Relaxed surfaces of InTe (P63/mmc)

Miller indices refer to the conventional cell with roughly a = 4.3 Å, c = 7.6 Å. A slab's termination, or an adsorbate's site, needn't be the most stable one. Unless it was free, the lattice is the bulk crystal's, which may come from another functional.

A (10-11) slab (20 In and 20 Te atoms), relaxed in r2SCAN+rVV10:
40
Lattice="8.7231 0 0 -2.0845 8.2697 0 0 0 30.9517" pbc="T T F"
In 8.688 0 7.088
Te 4.947 3.41 8.539
Te 3.915 7.599 8.604
In 2.346 4.932 9.007
In 3.312 0.905 9.113
Te 0.69 2.374 9.107
Te -0.286 6.548 9.08
In 6.622 1.71 10.405
In 5.624 5.762 10.352
Te 2.908 5.121 11.943
Te 3.958 0.999 11.991
In 1.202 2.494 12.139
In 0.165 6.644 12.105
Te 6.216 8.156 12.411
Te 7.267 4.034 12.453
In 4.575 3.373 13.844
In 3.551 7.464 13.828
Te 1.851 2.668 15.217
Te 0.806 6.796 15.191
In 0.19 0.05 15.448
In -0.847 4.182 15.504
Te 6.215 1.564 15.735
Te 5.175 5.706 15.76
In 3.491 0.859 17.107
In 2.431 5.037 17.124
Te 0.799 0.198 18.498
Te -0.234 4.346 18.541
In 6.864 1.738 18.813
In 5.816 5.858 18.847
Te 4.108 3.233 18.961
Te 3.074 7.381 19.009
In 1.444 2.522 20.546
In 0.357 6.739 20.6
Te 7.376 1.858 21.844
In 4.754 3.327 21.839
Te 6.267 5.954 21.872
In 3.636 7.57 21.945
Te 2.067 4.903 22.348
Te 3.119 0.822 22.413
In -0.623 4.232 23.864

A (10-11) slab (10 In and 10 Te atoms), relaxed in r2SCAN+rVV10 with the first 8 atoms held:
20
Lattice="4.2642 0 0 2.1321 8.4585 0 0 0 29.5674" pbc="T T F"
Te 4.264 4.06 11.877
In 2.132 1.811 12.154
Te 2.132 8.02 12.43
In 2.132 5.234 13.815
Te 2.132 2.448 15.199
In 4.264 0.199 15.476
Te 4.264 6.408 15.753
In 4.264 3.622 17.137
In 4.262 0.122 7.069
Te 2.131 5.857 8.599
In 4.263 3.525 8.865
Te 2.13 1.168 9.139
In 4.263 6.867 10.445
Te 4.267 0.827 18.499
Te 2.132 4.82 18.949
In 4.265 7.116 18.852
In 2.135 2.003 20.69
In 2.136 5.434 21.825
Te 4.269 7.512 21.828
Te 4.267 3.348 22.419

A (10-12) slab (12 In and 12 Te atoms), relaxed in r2SCAN+rVV10:
24
Lattice="4.2642 0 0 0 10.6046 0 0 0 28.4732" pbc="T T F"
Te 2.132 0.828 7.189
In 2.132 8.106 7.456
In 0 2.68 7.885
Te 2.132 4.908 8.111
Te 0 8.573 9.811
In 2.132 0.19 10.151
In 0 5.471 10.217
Te 0 2.418 10.844
Te 2.132 5.962 12.472
In 0 8.166 12.887
In 2.132 2.907 12.973
Te 2.132 10.447 13.377
Te 0 3.363 15.096
In 0 0.299 15.5
In 2.132 5.645 15.586
Te 0 7.848 16.001
Te 2.132 0.788 17.63
In 0 3.015 18.322
In 2.132 8.339 18.256
Te 2.132 5.237 18.663
Te 0 8.902 20.362
In 2.132 0.525 20.588
In 0 5.704 21.018
Te 0 2.378 21.285

A (0001) slab (8 In and 8 Te atoms), relaxed in r2SCAN+rVV10:
16
Lattice="4.2642 0 0 0 7.3858 0 0 0 29.5596" pbc="T T F"
In 0 7.264 7.336
Te 0 2.409 9.234
Te 2.132 6.111 9.341
In 2.132 3.559 10.862
In 0 0.059 11.015
Te 0 4.919 12.886
Te 2.132 1.24 12.954
In 2.132 3.748 14.738
In 0 7.33 14.822
Te 0 2.453 16.605
Te 2.132 6.159 16.674
In 2.132 3.634 18.545
In 0 0.133 18.698
Te 0 4.967 20.219
Te 2.132 1.284 20.325
In 2.132 3.815 22.224

A (20-23) slab (28 In and 28 Te atoms), relaxed in r2SCAN+rVV10:
56
Lattice="8.5283 0 0 2.1321 18.8248 0 0 0 24.7898" pbc="T T F"
In 8.523 0.058 7.018
Te 6.391 11.638 7.87
Te 2.129 11.779 7.864
Te 6.397 15.867 8.039
Te 2.129 15.931 8.081
In 4.335 13.634 8.25
In 8.45 13.631 8.258
In 6.389 8.392 8.431
In 2.144 8.454 8.413
Te 2.118 0.913 9.279
Te 6.407 0.909 9.282
Te 6.411 5.237 9.495
Te 2.114 5.262 9.481
In 4.26 3.023 9.599
In 8.528 2.985 9.661
In 4.28 16.697 10.055
In 8.51 16.698 10.059
Te 4.26 9.18 10.727
Te 8.536 9.182 10.715
In 2.134 11.429 10.893
In 6.393 11.406 10.899
Te 4.262 13.742 11.191
Te 8.528 13.735 11.198
In 4.259 6.128 11.463
In 8.531 6.146 11.477
Te 2.135 17.509 12.221
Te 6.393 17.502 12.214
In 2.132 0.903 12.395
In 6.396 0.903 12.395
Te 4.261 3.121 12.569
Te 8.531 3.129 12.576
In 2.137 14.502 13.327
In 6.394 14.484 13.313
Te 2.134 6.889 13.599
Te 6.397 6.896 13.592
In 4.262 9.201 13.897
In 8.532 9.224 13.89
Te 6.388 11.449 14.074
Te 2.137 11.451 14.063
In 2.116 3.934 14.735
In 6.414 3.932 14.731
In 6.396 17.646 15.129
In 2.137 17.608 15.19
Te 4.283 15.369 15.309
Te 8.514 15.393 15.295
Te 2.147 0.893 15.511
Te 6.385 0.897 15.507
In 4.252 12.177 16.377
In 8.535 12.239 16.359
In 2.062 6.996 16.539
In 6.475 7 16.532
Te 4.267 4.7 16.709
Te 8.527 4.764 16.751
Te 4.268 8.851 16.926
Te 8.534 8.992 16.919
In 4.27 1.748 17.772

A (10-13) slab (28 In and 28 Te atoms), relaxed in r2SCAN+rVV10:
56
Lattice="8.5283 0 0 2.1321 13.4404 0 0 0 28.976" pbc="T T F"
In 8.529 0.141 7.237
Te 4.26 3.418 7.413
Te 8.522 3.333 7.502
In 2.149 5.066 8.494
In 6.368 5.076 8.483
Te 8.522 7.182 9.122
In 8.577 10.444 9.095
In 4.206 10.45 9.096
Te 4.252 7.228 9.182
Te 2.13 0.298 9.564
Te 6.397 0.285 9.564
In 4.266 2.245 10.122
In 8.525 2.196 10.303
Te 2.134 4.234 11.337
Te 6.385 4.242 11.326
In 2.115 7.336 11.348
In 6.398 7.359 11.339
Te 2.133 10.45 11.524
Te 6.399 10.461 11.466
In 4.264 12.533 12.324
In 8.531 12.531 12.332
Te 4.271 1.236 13.254
Te 8.518 1.233 13.291
In 4.281 4.307 13.542
In 8.507 4.314 13.565
Te 4.265 7.411 13.607
Te 8.528 7.405 13.615
In 2.132 9.507 14.488
In 6.396 9.507 14.488
In 2.154 1.259 15.411
In 6.379 1.267 15.434
Te 4.265 11.609 15.361
Te 8.528 11.603 15.369
Te 2.142 4.34 15.685
Te 6.389 4.338 15.722
In 4.261 6.483 16.644
In 8.528 6.481 16.652
Te 2.132 8.563 17.452
Te 6.393 8.552 17.51
Te 8.526 1.34 17.639
In 2.149 11.677 17.628
In 6.395 11.655 17.637
Te 4.275 1.331 17.65
In 2.136 3.377 18.673
In 6.395 3.328 18.854
Te 4.263 5.288 19.412
Te 8.53 5.275 19.412
Te 8.541 11.786 19.794
In 4.215 8.569 19.881
In 8.586 8.563 19.88
Te 4.271 11.832 19.854
In 4.293 0.497 20.493
In 8.512 0.507 20.482
Te 2.139 2.24 21.474
Te 6.401 2.155 21.563
In 2.132 5.432 21.739

A (20-21) slab (28 In and 28 Te atoms), relaxed in r2SCAN+rVV10:
56
Lattice="8.5283 0 0 2.1321 15.6612 0 0 0 26.9006" pbc="T T F"
In 8.507 0.298 6.952
Te 2.122 5.872 7.524
Te 6.404 5.881 7.533
In 4.264 3.886 8.345
In 8.526 3.896 8.441
Te 2.122 1.818 8.804
Te 6.402 1.824 8.834
Te 6.401 13.658 8.891
Te 2.129 13.636 8.979
In 4.257 7.239 9.223
In 8.532 7.262 9.234
In 4.359 11.264 9.502
In 8.44 11.264 9.521
Te 2.14 8.863 10.633
In 4.315 14.82 10.553
In 8.479 14.819 10.568
Te 6.385 8.861 10.658
Te 4.263 4.957 11.155
Te 8.529 4.984 11.194
In 2.124 2.798 11.705
In 6.404 2.805 11.742
Te 4.26 0.714 12.323
Te 8.532 0.701 12.298
Te 4.274 12.397 12.49
Te 8.521 12.405 12.505
In 2.147 6.635 12.734
In 6.38 6.617 12.766
In 2.131 10.225 13.436
In 6.397 10.219 13.465
In 2.148 13.827 14.135
In 6.381 13.809 14.167
Te 4.254 8.047 14.41
Te 8.536 8.039 14.396
Te 2.137 4.069 14.578
Te 6.392 4.081 14.602
In 4.272 1.984 15.195
In 8.521 1.978 15.158
Te 4.265 15.487 15.746
Te 8.527 15.46 15.707
Te 2.143 11.583 16.243
In 4.214 5.624 16.348
In 8.578 5.625 16.333
Te 6.389 11.581 16.268
In 4.169 9.181 17.399
In 8.617 9.18 17.38
In 4.271 13.205 17.678
In 8.525 13.182 17.667
Te 6.4 6.808 17.922
Te 2.127 6.786 18.009
Te 4.275 2.965 18.096
Te 8.522 2.959 18.067
In 6.399 0.887 18.46
In 2.132 0.896 18.555
Te 2.124 14.563 19.368
Te 6.407 14.572 19.377
In 6.417 4.485 19.949

A (10-10) slab (8 In and 8 Te atoms), relaxed in r2SCAN+rVV10:
16
Lattice="4.2642 0 0 0 7.6098 0 0 0 27.8806" pbc="T T F"
Te 0 5.707 7.215
In 2.132 3.975 8.514
In 2.132 7.44 8.514
Te 0 1.902 9.463
Te 2.132 5.707 10.969
In 0 0.043 12.081
In 0 3.762 12.081
Te 2.132 1.902 13.317
Te 0 5.707 14.563
In 2.132 3.847 15.8
In 2.132 7.567 15.8
Te 0 1.902 16.912
Te 2.132 5.707 18.417
In 0 0.17 19.366
In 0 3.635 19.366
Te 2.132 1.902 20.665

A (11-22) slab (14 In and 14 Te atoms), relaxed in r2SCAN+rVV10:
28
Lattice="7.3858 0 0 0 8.7231 0 0 0 27.3598" pbc="T T F"
In 7.34 3.627 7.183
Te 4.655 4.954 8.115
Te 6.174 0.902 8.153
In 7.203 6.686 8.897
In 3.956 2.35 9.268
Te 2.508 8.492 9.966
Te 1.258 3.888 10.051
In 0.041 1.243 10.795
In 3.698 5.666 10.799
Te 6.17 7.312 11.834
Te 4.979 2.932 11.936
In 3.623 0.224 12.678
In 0.077 4.591 12.716
Te 1.223 1.852 13.68
Te 2.524 6.214 13.68
In 0.077 7.836 14.643
In 3.623 3.481 14.682
Te 4.979 0.773 15.424
Te 6.17 5.116 15.526
In 0.041 2.461 16.565
In 3.698 6.761 16.56
Te 1.258 8.539 17.309
Te 2.508 3.936 17.394
In 3.956 1.354 18.091
In 7.203 5.741 18.462
Te 6.174 2.802 19.206
Te 4.655 7.473 19.245
In 7.34 0.077 20.177

A (11-21) slab (14 In and 14 Te atoms), relaxed in r2SCAN+rVV10 with the first 10 atoms held:
28
Lattice="7.3858 0 0 3.6929 7.9028 0 0 0 28.1979" pbc="T T F"
Te 2.462 0.681 11.789
In 7.386 2.513 12.303
Te 4.924 4.345 12.816
In 7.386 6.177 13.329
Te 6.155 0.106 13.842
In 3.693 1.938 14.356
Te 8.617 3.77 14.869
In 3.693 5.602 15.382
Te 6.155 7.434 15.895
In 7.386 1.363 16.409
In 7.421 0.094 7.1
Te 2.68 1.673 7.633
In 7.515 3.519 8.109
Te 4.906 5.556 8.696
In 7.2 7.354 9.335
Te 6.201 1.255 9.819
In 3.701 3.069 10.086
Te 8.617 4.931 10.694
In 3.724 6.711 11.211
Te 4.936 3.127 16.909
In 7.237 5.055 17.568
Te 9.784 6.834 17.883
In 3.753 0.716 18.65
Te 1.407 2.564 18.821
In 4.086 4.173 19.723
In 7.46 0.353 20.006
Te 6.032 6.474 20.201
Te 5.169 1.612 21.067

A (11-23) slab (14 In and 14 Te atoms), relaxed in r2SCAN+rVV10 with the first 10 atoms held:
28
Lattice="7.3858 0 0 3.6929 9.9409 0 0 0 25.3568" pbc="T T F"
Te 9.848 7.282 10.842
In 3.693 4.453 11.25
Te 4.924 1.625 11.658
In 7.386 8.738 12.066
Te 6.155 5.91 12.474
In 7.386 3.082 12.882
Te 1.231 0.253 13.29
In 3.693 7.366 13.698
Te 2.462 4.538 14.107
In 3.693 1.71 14.515
In 7.349 3.259 7.275
Te 6.132 0.435 7.62
In 3.589 7.347 7.84
Te 4.609 4.271 8.4
In 3.829 1.511 8.961
Te 6.136 8.879 9.267
In 7.268 5.817 9.481
Te 1.203 2.927 10.153
In 7.342 0.176 10.31
Te 8.621 8.809 14.776
In 7.317 5.804 15.512
Te 6.197 3.024 15.688
In 0.167 0.368 16.062
Te 4.829 7.365 16.429
In 3.444 4.68 17.195
In 7.25 8.706 17.331
Te 2.634 1.396 17.419
Te 8.377 6.333 18.244

A (11-24) slab (16 In and 16 Te atoms), relaxed in r2SCAN+rVV10:
32
Lattice="7.3858 0 0 0 11.4298 0 0 0 24.2765" pbc="T T F"
Te 1.079 2.336 7.143
Te 6.307 8.05 7.143
In 0.054 5.166 7.352
In 7.332 10.881 7.352
In 3.53 3.43 8.56
In 3.856 9.144 8.56
Te 4.878 0.691 8.686
Te 2.507 6.406 8.686
In 7.333 1.975 9.915
In 0.053 7.69 9.915
Te 6.177 4.827 10.109
Te 1.209 10.542 10.109
In 3.772 0.229 11.441
Te 2.435 3.097 11.414
In 3.613 5.944 11.441
Te 4.951 8.812 11.414
In 0.079 4.483 12.835
In 7.306 10.198 12.835
Te 6.128 1.615 12.863
Te 1.258 7.329 12.863
Te 4.902 5.599 14.168
Te 2.484 11.314 14.168
In 3.64 2.736 14.362
In 3.745 8.451 14.362
Te 1.186 4.021 15.59
Te 6.2 9.736 15.59
In 7.223 1.282 15.716
In 0.163 6.997 15.716
In 3.639 5.261 16.924
In 3.746 10.976 16.924
Te 4.771 2.376 17.133
Te 2.614 8.091 17.133
